Relaxed structures: Pnma SrZrO3(001) on F-43m ZnSe(110)

1 cell of SrZrO3(001) on 2 of ZnSe(110), with [100] along [001]; the film is strained by −2.7% and −3.1% in the plane and +2.3% along its normal. The learned potential PET-MAD placed the film on the substrate, for up to three pairs of terminations. DFT then relaxed up to 6 Å on each side of the interface, with the rest of the substrate held and the rest of the film rigid, and the same atoms of each slab alone.

The strained slab of Pnma SrZrO3(001) alone (42 O, 14 Sr and 14 Zr atoms), relaxed in r2SCAN+rVV10:
70
Lattice="0 5.6447 0 -7.9828 0 0 0 0 33.6" pbc="T T F"
O -7.921 4.298 6.996
O -3.853 4.3 6.998
O -5.887 0.863 7.375
Zr -7.815 0.34 7.918
Zr -3.958 0.341 7.921
O -1.895 0.74 7.902
Sr -1.896 3.24 7.917
Sr -5.887 3.274 7.856
O -7.698 2.108 9.264
O -4.077 2.111 9.261
O -7.535 5.051 9.65
O -4.233 5.054 9.654
O -1.895 3.623 10.373
Sr -1.892 0.486 10.848
Sr -5.886 0.721 10.908
Zr -7.895 3.377 10.877
Zr -3.877 3.377 10.879
O -5.886 3.3 11.341
O -3.522 1.817 12.191
O -0.267 1.826 12.199
O -0.238 4.635 12.541
O -3.558 4.623 12.551
O -5.885 0.481 13.356
Zr -7.882 0.58 13.842
Zr -3.891 0.582 13.842
Sr -1.893 3.273 13.825
Sr -5.887 3.536 13.859
O -1.896 0.675 14.326
O -7.543 2.171 15.143
O -4.226 2.183 15.133
O -7.549 4.996 15.499
O -4.222 5.007 15.508
O -1.896 3.491 16.314
Sr -1.892 0.451 16.815
Sr -5.888 0.714 16.781
Zr -7.882 3.403 16.799
Zr -3.891 3.404 16.799
O -5.886 3.312 17.284
O -3.562 1.8 18.089
O -0.235 1.813 18.1
O -3.558 4.623 18.464
O -0.238 4.635 18.454
O -5.885 0.481 19.269
Sr -1.893 3.273 19.738
Zr -7.882 0.58 19.755
Zr -3.891 0.582 19.755
Sr -5.887 3.536 19.772
O -1.896 0.675 20.239
O -4.226 2.183 21.047
O -7.543 2.171 21.057
O -7.549 4.996 21.412
O -4.222 5.007 21.421
O -1.893 3.482 22.259
Sr -1.895 0.446 22.68
Sr -5.889 0.693 22.734
Zr -7.873 3.432 22.729
Zr -3.898 3.434 22.727
O -5.885 3.207 23.206
O -3.582 1.727 23.93
O -0.212 1.73 23.935
O -3.684 4.663 24.361
O -0.098 4.665 24.36
O -5.883 0.391 25.691
Zr -7.943 0.806 25.673
Zr -3.825 0.805 25.67
Sr -5.882 3.545 25.671
Sr -1.892 3.521 25.768
O -1.891 0.306 26.219
O -7.832 2.491 26.606
O -3.932 2.489 26.604

The interface (42 O, 20 Se, 14 Sr, 20 Zn and 14 Zr atoms), relaxed in r2SCAN+rVV10:
110
Lattice="0 5.6447 0 -7.9828 0 0 0 0 53.76" pbc="T T F"
Se -3.995 4.357 7.067
Se -0.003 4.357 7.067
Zn -5.992 3.236 7.699
Zn -2 3.236 7.699
Zn -3.991 5.633 9.136
Zn 0.001 5.633 9.136
Se -5.988 1.408 9.237
Se -1.996 1.408 9.237
Zn -5.986 2.833 11.235
Zn -1.994 2.833 11.235
Se -3.991 4.252 11.191
Se 0 4.252 11.191
Zn -3.991 0 13.205
Zn 0 0 13.205
Se -5.987 1.411 13.205
Se -1.996 1.411 13.205
Zn -5.987 2.822 15.201
Zn -1.996 2.822 15.201
Se -3.991 4.234 15.201
Se 0 4.234 15.201
Zn -3.991 0 17.196
Zn 0 0 17.196
Se -5.987 1.411 17.196
Se -1.996 1.411 17.196
Zn -5.987 2.822 19.192
Zn -1.996 2.822 19.192
Se -3.991 4.234 19.192
Se 0 4.234 19.192
Zn -3.988 0.082 21.131
Se -6.039 1.389 21.163
Se -1.952 1.407 21.179
Zn -0.011 5.557 21.258
Se -4.004 4.186 22.999
Zn -5.983 2.814 23.13
Zn -2.021 2.814 23.174
Se -0.006 4.255 23.37
Zn -4.019 5.395 25.033
Zn -7.963 0.44 25.127
Se -2.233 1.407 25.144
Se -5.77 1.513 25.155
O -3.965 4.359 26.705
O -7.878 0.453 27.116
Zr -3.843 2.627 27.715
O -1.817 2.764 27.878
Zr -7.872 2.264 28.037
Sr -1.922 5.232 28.029
Sr -5.832 5.225 28.054
O -5.849 2.494 28.232
O -3.605 1.021 29.222
O -7.907 4.07 29.248
O -3.769 3.81 29.421
O -0.155 1.343 29.736
O -5.854 5.54 30.459
Sr -5.843 2.422 30.814
Sr -1.981 2.556 30.791
Zr -7.828 5.273 30.92
Zr -3.893 5.307 30.864
O -1.875 5.234 31.252
O -7.466 3.735 32.202
O -4.204 3.757 32.21
O -7.501 0.893 32.536
O -4.181 0.905 32.525
O -1.846 2.396 33.341
Zr -7.834 2.497 33.827
Zr -3.842 2.495 33.826
Sr -5.836 5.187 33.809
Sr -1.848 5.451 33.844
O -5.839 2.589 34.311
O -3.503 4.086 35.128
O -0.186 4.098 35.118
O -3.509 1.266 35.483
O -0.182 1.277 35.493
O -5.839 5.405 36.298
Sr -5.835 2.365 36.8
Sr -1.848 2.628 36.766
Zr -7.834 5.319 36.783
Zr -3.843 5.317 36.783
O -1.846 5.227 37.269
O -7.505 3.715 38.074
O -4.178 3.728 38.085
O -7.501 0.893 38.449
O -4.181 0.905 38.439
O -1.846 2.396 39.254
Zr -7.834 2.497 39.74
Zr -3.842 2.495 39.74
Sr -5.836 5.187 39.723
Sr -1.848 5.451 39.757
O -5.839 2.589 40.224
O -3.503 4.086 41.041
O -0.186 4.098 41.031
O -3.509 1.266 41.397
O -0.182 1.277 41.406
O -5.841 5.302 42.207
Sr -5.803 2.449 42.674
Sr -1.849 2.596 42.734
Zr -3.846 5.297 42.697
Zr -7.827 5.364 42.708
O -1.846 5.268 43.158
O -7.593 3.622 43.883
O -4.254 1.138 44.083
O -4.083 3.893 44.225
O -7.537 0.874 44.418
O -1.844 2.424 45.502
Zr -7.774 2.695 45.628
Sr -1.828 5.315 45.621
Zr -3.9 2.2 45.693
Sr -5.801 5.237 45.764
O -5.818 2.569 46.199
O -7.922 4.362 46.615
O -3.764 0.543 46.704

The strained slab of Pnma SrZrO3(001) alone (42 O, 14 Sr and 14 Zr atoms), relaxed in r2SCAN+rVV10:
70
Lattice="0 5.6447 0 -7.9828 0 0 0 0 33.6" pbc="T T F"
O -3.926 4.439 6.897
O -7.756 0.617 6.951
O -1.868 2.428 7.369
Sr -1.882 5.385 7.818
Zr -7.896 2.282 7.93
Zr -3.787 2.776 7.884
Sr -5.864 5.32 7.962
O -5.84 2.527 8.063
O -0.141 4.102 9.16
O -3.589 1.072 9.345
O -3.466 3.813 9.526
O -0.107 1.35 9.672
O -5.841 5.376 10.416
Sr -5.826 2.4 10.834
Sr -1.861 2.54 10.899
Zr -7.84 5.272 10.868
Zr -3.84 5.331 10.884
O -1.845 5.315 11.362
O -7.517 3.698 12.146
O -4.21 3.756 12.231
O -7.502 0.892 12.539
O -4.183 0.904 12.529
O -1.847 2.395 13.344
Zr -7.835 2.496 13.83
Zr -3.844 2.494 13.83
Sr -5.838 5.187 13.813
Sr -1.849 5.45 13.847
O -5.84 2.588 14.314
O -3.505 4.085 15.132
O -0.187 4.097 15.121
O -3.511 1.265 15.487
O -0.184 1.276 15.496
O -5.841 5.404 16.302
Sr -5.837 2.365 16.804
Sr -1.85 2.627 16.77
Zr -7.836 5.318 16.787
Zr -3.844 5.317 16.787
O -1.848 5.226 17.272
O -7.506 3.714 18.078
O -4.18 3.727 18.088
O -4.183 0.904 18.442
O -7.502 0.892 18.452
O -1.847 2.395 19.258
Zr -7.835 2.496 19.744
Zr -3.844 2.494 19.743
Sr -5.838 5.187 19.726
Sr -1.849 5.45 19.76
O -5.84 2.588 20.227
O -3.505 4.085 21.045
O -0.187 4.097 21.035
O -3.511 1.265 21.4
O -0.184 1.276 21.41
O -5.843 5.301 22.21
Sr -5.804 2.448 22.677
Sr -1.851 2.595 22.738
Zr -3.847 5.296 22.701
Zr -7.828 5.363 22.712
O -1.848 5.267 23.162
O -7.595 3.622 23.886
O -4.256 1.137 24.086
O -4.084 3.893 24.229
O -7.539 0.873 24.421
O -1.845 2.423 25.505
Zr -7.775 2.694 25.631
Sr -1.829 5.314 25.625
Zr -3.902 2.2 25.696
Sr -5.802 5.236 25.767
O -5.82 2.569 26.203
O -7.924 4.361 26.619
O -3.766 0.543 26.708
